Relaxed structures from a DFT study of TiCl4 adsorbed on fluorinated wurtzite ZnO(0001), with 5.6 bridging F per nm²

They can include metastable forms and reference structures, such as a clean host or a free molecule. Learned potentials proposed many of the starting structures, and made any amorphous part.

A slab (Cl4F6H6O48TiZn48), relaxed in r2SCAN+rVV10 with the first 54 atoms held:
113
Lattice="11.174 0 0 -5.587 9.677 0 0 0 32" pbc="T T F"
H 0.863 1.576 5
H 6.45 1.576 5
H 0.863 4.802 5
H 6.45 4.801 5
H 0.863 8.027 5
H 6.45 8.027 5
O 0.86 1.577 5.964
O 6.447 1.577 5.964
O 3.672 3.197 5.997
O 9.259 3.197 5.997
O 0.86 4.803 5.964
O 6.447 4.803 5.964
O -1.915 6.423 5.997
O 3.672 6.423 5.997
O 0.86 8.028 5.964
O 6.447 8.029 5.964
O -1.915 9.648 5.997
O 3.672 9.649 5.997
Zn 4.475 1.585 6.592
Zn 10.062 1.585 6.592
Zn 1.898 3.19 6.626
Zn 7.486 3.19 6.626
Zn -1.112 4.81 6.592
Zn 4.475 4.81 6.592
Zn -3.688 6.416 6.626
Zn 1.899 6.416 6.626
Zn -1.112 8.036 6.592
Zn 4.475 8.036 6.592
Zn -3.688 9.642 6.626
Zn 1.898 9.642 6.626
O 4.606 1.587 8.586
O 10.193 1.587 8.586
O 1.752 3.179 8.559
O 7.339 3.179 8.559
O -0.981 4.812 8.586
O 4.606 4.812 8.586
O 1.752 6.405 8.559
O 7.339 6.405 8.559
O -0.981 8.038 8.586
O 4.606 8.038 8.586
O -3.836 9.63 8.559
O 1.752 9.63 8.559
Zn 3.638 3.2 9.166
Zn 9.225 3.2 9.166
Zn -1.949 6.425 9.166
Zn 3.638 6.425 9.166
Zn -1.949 9.651 9.166
Zn 3.638 9.651 9.166
Zn 0.864 1.565 9.272
Zn 6.451 1.565 9.272
Zn 0.864 4.791 9.272
Zn 6.451 4.79 9.272
Zn 0.864 8.016 9.272
Zn 6.451 8.016 9.272
O 9.191 3.195 11.114
O -1.996 6.403 11.119
O 3.617 6.403 11.148
O -1.984 9.654 11.141
O 3.585 9.672 11.132
O 6.461 1.532 11.217
O 0.852 1.587 11.23
O 3.633 3.194 11.163
O 0.873 4.796 11.224
O 6.48 4.827 11.228
O 0.882 7.996 11.22
O 6.457 8.058 11.217
Zn 7.364 3.171 11.749
Zn -1.037 4.8 11.736
Zn -1.033 8.012 11.69
Zn 4.545 8.059 11.693
Zn 4.577 1.565 11.763
Zn 10.124 1.598 11.777
Zn 4.59 4.813 11.762
Zn 1.786 3.188 11.91
Zn 1.794 6.394 11.934
Zn 7.381 6.46 11.926
Zn -3.805 9.664 11.925
Zn 1.783 9.601 11.952
O -1.086 7.97 13.611
O 4.491 8.095 13.62
O 4.619 1.56 13.72
O 10.024 1.674 13.707
F 7.293 3.049 13.736
O -1.092 4.76 13.653
O 4.676 4.799 13.731
O 1.81 0.057 13.916
O 1.845 3.194 13.894
O 1.842 6.338 13.931
O -3.794 6.597 13.892
O 1.765 9.492 13.92
Zn 3.737 3.19 14.229
Zn 3.738 6.446 14.296
Zn -1.887 9.592 14.289
Zn 9.257 0.02 14.384
Zn -1.906 6.364 14.384
Zn 0.677 1.629 14.535
Zn 0.705 4.773 14.527
Zn 0.671 7.902 14.516
Zn 6.259 8.167 14.511
Zn 9.29 3.254 14.611
Zn 6.361 5.112 14.707
Zn 6.275 1.269 14.777
F 10.948 0.007 15.629
F -0.24 6.38 15.632
F -0.089 3.214 15.691
F 5.272 6.58 15.668
F -0.39 9.446 15.697
O 8.034 4.57 15.776
Cl 8.037 1.493 16.44
Cl 5.24 3.1 16.357
Ti 7.572 3.812 17.264
Cl -1.79 3.643 18.49
Cl 6.46 5.297 18.453

A slab (Cl4F6H6O48TiZn48), relaxed in r2SCAN+rVV10 with the first 54 atoms held:
113
Lattice="11.174 0 0 -5.587 9.677 0 0 0 32" pbc="T T F"
H 0.863 1.576 5
H 6.45 1.576 5
H 0.863 4.802 5
H 6.45 4.801 5
H 0.863 8.027 5
H 6.45 8.027 5
O 0.86 1.577 5.964
O 6.447 1.577 5.964
O 3.672 3.197 5.997
O 9.259 3.197 5.997
O 0.86 4.803 5.964
O 6.447 4.803 5.964
O -1.915 6.423 5.997
O 3.672 6.423 5.997
O 0.86 8.028 5.964
O 6.447 8.029 5.964
O -1.915 9.648 5.997
O 3.672 9.649 5.997
Zn 4.475 1.585 6.592
Zn 10.062 1.585 6.592
Zn 1.898 3.19 6.626
Zn 7.486 3.19 6.626
Zn -1.112 4.81 6.592
Zn 4.475 4.81 6.592
Zn -3.688 6.416 6.626
Zn 1.899 6.416 6.626
Zn -1.112 8.036 6.592
Zn 4.475 8.036 6.592
Zn -3.688 9.642 6.626
Zn 1.898 9.642 6.626
O 4.606 1.587 8.586
O 10.193 1.587 8.586
O 1.752 3.179 8.559
O 7.339 3.179 8.559
O -0.981 4.812 8.586
O 4.606 4.812 8.586
O 1.752 6.405 8.559
O 7.339 6.405 8.559
O -0.981 8.038 8.586
O 4.606 8.038 8.586
O -3.836 9.63 8.559
O 1.752 9.63 8.559
Zn 3.638 3.2 9.166
Zn 9.225 3.2 9.166
Zn -1.949 6.425 9.166
Zn 3.638 6.425 9.166
Zn -1.949 9.651 9.166
Zn 3.638 9.651 9.166
Zn 0.864 1.565 9.272
Zn 6.451 1.565 9.272
Zn 0.864 4.791 9.272
Zn 6.451 4.79 9.272
Zn 0.864 8.016 9.272
Zn 6.451 8.016 9.272
O 3.601 3.224 11.105
O -1.951 6.369 11.146
O 3.615 6.449 11.116
O -1.99 9.662 11.137
O 6.406 1.618 11.208
O 9.222 3.167 11.177
O 6.479 4.808 11.206
O 0.88 4.854 11.214
O 6.462 7.992 11.242
O 0.853 8.059 11.193
O 3.607 9.649 11.172
O 0.869 1.561 11.254
Zn 4.564 4.829 11.705
Zn -1.042 8.027 11.687
Zn 7.32 0.004 11.849
Zn 4.513 1.625 11.771
Zn 10.154 1.56 11.806
Zn -0.989 4.776 11.804
Zn 4.558 8.018 11.788
Zn 1.797 3.235 11.855
Zn 7.364 3.196 11.898
Zn 7.409 6.381 11.927
Zn 1.808 6.475 11.893
Zn -3.795 9.599 11.902
O 4.585 4.864 13.605
O -1.104 8.02 13.615
O 4.367 1.684 13.702
O 7.243 0.091 13.806
O 1.749 3.255 13.8
O -0.901 4.669 13.782
O 1.834 6.657 13.826
O 4.55 8.049 13.751
O 10.192 1.487 13.852
O 7.379 3.183 13.864
O 7.51 6.327 13.915
O -3.812 9.536 13.929
Zn 3.509 9.575 14.224
Zn 0.939 1.585 14.265
Zn 9.241 3.139 14.319
Zn -1.76 6.341 14.323
Zn -1.881 9.65 14.303
Zn 6.186 1.654 14.525
Zn 3.644 3.379 14.479
Zn 6.316 4.777 14.523
Zn 0.974 4.998 14.542
Zn 3.699 6.37 14.504
Zn 6.368 7.86 14.473
Zn 0.67 8.124 14.493
F -0.189 6.449 15.633
F -0.305 9.644 15.621
F 5.415 3.214 15.659
F 2.729 4.892 15.661
F 5.497 6.395 15.658
F 5.824 9.174 16.324
Cl 3.007 9.264 16.629
Cl 1.185 2.131 16.669
Cl 9.21 2.759 16.746
Ti 10.493 0.83 17.135
Cl 10.627 0.597 19.267

A slab (Cl4F6H6O48TiZn48), relaxed in r2SCAN+rVV10 with the first 54 atoms held:
113
Lattice="11.174 0 0 -5.587 9.677 0 0 0 32" pbc="T T F"
H 0.863 1.576 5
H 6.45 1.576 5
H 0.863 4.802 5
H 6.45 4.801 5
H 0.863 8.027 5
H 6.45 8.027 5
O 0.86 1.577 5.964
O 6.447 1.577 5.964
O 3.672 3.197 5.997
O 9.259 3.197 5.997
O 0.86 4.803 5.964
O 6.447 4.803 5.964
O -1.915 6.423 5.997
O 3.672 6.423 5.997
O 0.86 8.028 5.964
O 6.447 8.029 5.964
O -1.915 9.648 5.997
O 3.672 9.649 5.997
Zn 4.475 1.585 6.592
Zn 10.062 1.585 6.592
Zn 1.898 3.19 6.626
Zn 7.486 3.19 6.626
Zn -1.112 4.81 6.592
Zn 4.475 4.81 6.592
Zn -3.688 6.416 6.626
Zn 1.899 6.416 6.626
Zn -1.112 8.036 6.592
Zn 4.475 8.036 6.592
Zn -3.688 9.642 6.626
Zn 1.898 9.642 6.626
O 4.606 1.587 8.586
O 10.193 1.587 8.586
O 1.752 3.179 8.559
O 7.339 3.179 8.559
O -0.981 4.812 8.586
O 4.606 4.812 8.586
O 1.752 6.405 8.559
O 7.339 6.405 8.559
O -0.981 8.038 8.586
O 4.606 8.038 8.586
O -3.836 9.63 8.559
O 1.752 9.63 8.559
Zn 3.638 3.2 9.166
Zn 9.225 3.2 9.166
Zn -1.949 6.425 9.166
Zn 3.638 6.425 9.166
Zn -1.949 9.651 9.166
Zn 3.638 9.651 9.166
Zn 0.864 1.565 9.272
Zn 6.451 1.565 9.272
Zn 0.864 4.791 9.272
Zn 6.451 4.79 9.272
Zn 0.864 8.016 9.272
Zn 6.451 8.016 9.272
O 3.598 3.166 11.132
O 9.198 3.224 11.139
O -1.997 6.423 11.127
O 3.599 6.417 11.123
O -1.988 9.623 11.14
O 3.587 9.659 11.128
O 0.886 1.563 11.228
O 6.474 1.59 11.234
O 0.875 4.786 11.238
O 6.459 4.785 11.21
O 0.88 8.031 11.24
O 6.453 8.05 11.212
Zn 4.562 1.555 11.715
Zn 10.148 1.594 11.689
Zn 4.553 4.793 11.683
Zn -1.034 8.015 11.747
Zn 4.551 8.041 11.694
Zn -1.031 4.838 11.754
Zn 1.791 3.17 11.932
Zn 7.389 3.205 11.938
Zn 1.791 6.404 11.909
Zn 7.346 6.42 11.881
Zn 1.785 9.653 11.933
Zn -3.797 9.632 11.956
O 10.115 1.62 13.62
O 4.506 4.774 13.608
O 4.491 8.05 13.621
O 4.563 1.496 13.658
O -1.037 4.916 13.706
O -1.021 7.965 13.693
O 7.275 6.424 13.824
O 1.832 3.143 13.936
O 7.433 3.238 13.939
O 1.817 6.389 13.905
O 7.381 0.003 13.951
O -3.779 9.62 13.951
Zn 9.306 0.001 14.306
Zn 3.744 3.14 14.295
Zn -1.832 3.25 14.326
Zn 3.727 6.406 14.295
Zn -2.025 6.441 14.401
Zn 0.791 8.014 14.447
Zn -1.89 9.579 14.385
Zn 0.698 1.554 14.542
Zn 6.339 1.659 14.501
Zn 0.763 4.751 14.492
Zn 6.268 4.831 14.524
Zn 6.257 8.02 14.546
F -0.229 3.215 15.621
F 5.346 3.198 15.604
F 5.281 6.415 15.619
F 5.305 9.669 15.619
F 0.189 6.392 15.923
Cl -0.35 9.527 16.231
Cl -2.548 6.721 16.64
Ti -0.313 6.882 17.753
F 1.325 7.504 17.907
Cl -0.191 4.886 18.604
Cl -1.281 8.066 19.332

A slab (F6H6O48Zn48), relaxed in r2SCAN+rVV10 with the first 54 atoms held:
108
Lattice="11.174 0 0 -5.587 9.677 0 0 0 28" pbc="T T F"
H 0.863 1.576 5
H 6.45 1.576 5
H 0.863 4.802 5
H 6.45 4.801 5
H 0.863 8.027 5
H 6.45 8.027 5
O 0.86 1.577 5.964
O 6.447 1.577 5.964
O 3.672 3.197 5.997
O 9.259 3.197 5.997
O 0.86 4.803 5.964
O 6.447 4.803 5.964
O -1.915 6.423 5.997
O 3.672 6.423 5.997
O 0.86 8.028 5.964
O 6.447 8.029 5.964
O -1.915 9.648 5.997
O 3.672 9.649 5.997
Zn 4.475 1.585 6.592
Zn 10.062 1.585 6.592
Zn 1.898 3.19 6.626
Zn 7.486 3.19 6.626
Zn -1.112 4.81 6.592
Zn 4.475 4.81 6.592
Zn -3.688 6.416 6.626
Zn 1.899 6.416 6.626
Zn -1.112 8.036 6.592
Zn 4.475 8.036 6.592
Zn -3.688 9.642 6.626
Zn 1.898 9.642 6.626
O 4.606 1.587 8.586
O 10.193 1.587 8.586
O 1.752 3.179 8.559
O 7.339 3.179 8.559
O -0.981 4.812 8.586
O 4.606 4.812 8.586
O 1.752 6.405 8.559
O 7.339 6.405 8.559
O -0.981 8.038 8.586
O 4.606 8.038 8.586
O -3.836 9.63 8.559
O 1.752 9.63 8.559
Zn 3.638 3.2 9.166
Zn 9.225 3.2 9.166
Zn -1.949 6.425 9.166
Zn 3.638 6.425 9.166
Zn -1.949 9.651 9.166
Zn 3.638 9.651 9.166
Zn 0.864 1.565 9.272
Zn 6.451 1.565 9.272
Zn 0.864 4.791 9.272
Zn 6.451 4.79 9.272
Zn 0.864 8.016 9.272
Zn 6.451 8.016 9.272
O 9.185 0.015 11.145
O 9.179 3.208 11.123
O -1.991 6.421 11.11
O 3.652 6.398 11.145
O 6.452 1.506 11.224
O 0.83 1.582 11.233
O 3.638 3.224 11.175
O 0.888 4.811 11.188
O 6.505 4.812 11.233
O 0.857 7.978 11.241
O 6.457 8.085 11.196
O -1.992 9.607 11.153
Zn 4.541 1.546 11.678
Zn -1.027 4.825 11.725
Zn 4.565 8.061 11.684
Zn 10.113 1.635 11.821
Zn 7.362 3.152 11.783
Zn 4.636 4.835 11.791
Zn -1.052 7.981 11.819
Zn 1.745 3.198 11.866
Zn 1.823 6.377 11.919
Zn 7.389 6.484 11.914
Zn 1.799 9.561 11.913
Zn -3.813 9.667 11.953
O 4.482 1.56 13.645
O -0.91 4.836 13.601
O 4.501 8.105 13.604
F 7.172 2.751 13.744
O 9.959 1.762 13.766
O 1.817 3.212 13.841
O 4.797 4.763 13.803
O -3.826 6.761 13.809
O -1.096 7.933 13.769
O 1.774 0.137 13.943
O 1.969 6.31 13.885
O 1.797 9.408 13.941
Zn 3.687 3.243 13.995
Zn 9.288 0.034 14.319
Zn 3.837 6.434 14.325
Zn 6.192 1.152 14.403
Zn -1.945 9.566 14.361
Zn -1.979 6.233 14.536
Zn 0.728 7.778 14.488
Zn 6.257 8.214 14.508
Zn 0.648 1.683 14.562
Zn -1.865 3.406 14.648
Zn 0.782 4.795 14.552
Zn 6.529 5.158 14.741
O 8.209 4.72 15.446
F 10.868 0.016 15.64
F 5.151 0.11 15.738
F -0.007 3.207 15.734
F 0.023 6.369 15.716
F 5.301 6.571 15.705
